Relaxed crystal structures

KMnCl3 (Imma), relaxed in r2SCAN+U+rVV10:
{"group": "Imma", "cell": {"a": 7.02, "b": 9.839, "c": 7.124}, "sites": [["K", "4e", 0, 0.25, 0.5084], ["Mn", "4a", 0, 0, 0], ["Cl", "4e", 0, 0.25, 0.0769], ["Cl", "8g", 0.25, -0.0408, 0.25]]}

MnCl2F (C2/c), relaxed in r2SCAN+U+rVV10:
{"group": "C2/c", "cell": {"a": 12.467, "b": 3.464, "c": 7.711, "beta": 109.2}, "sites": [["Mn", "4a", 0, 0, 0], ["F", "4e", 0, 0.0001, 0.25], ["Cl", "8f", 0.1405, 0.4519, 0.0749]]}

NaMnCl3 (R3c), relaxed in r2SCAN+U+rVV10:
{"group": "R3c", "cell": {"a": 6.679, "c": 17.52}, "sites": [["Na", "6a", 0, 0, 0.285], ["Mn", "6a", 0, 0, -0.0109], ["Cl", "18b", 0.0508, 0.3426, 0.064]]}

TlMnCl3 (Imma), relaxed in r2SCAN+U+rVV10:
{"group": "Imma", "cell": {"a": 7.027, "b": 9.88, "c": 7.121}, "sites": [["Tl", "4e", 0, 0.25, 0.5055], ["Mn", "4a", 0, 0, 0], ["Cl", "4e", 0, 0.25, 0.0554], ["Cl", "8g", 0.25, -0.0293, 0.25]]}
